Relaxed crystal structures

Al4SnO7 (Pmn21), relaxed in HSE06:
{"group": "Pmn2_1", "cell": {"a": 12.696, "b": 5.189, "c": 5.004}, "sites": [["Al", "4b", 0.1212, 0.1695, 0], ["Al", "4b", 0.2442, 0.6709, 0.0146], ["Sn", "2a", 0, 0.6642, 0.3299], ["O", "2a", 0, 0.3065, 0.0977], ["O", "4b", 0.1242, 0.8372, 0.0793], ["O", "4b", 0.1494, 0.2009, 0.6693], ["O", "4b", 0.2182, 0.3651, 0.1715]]}
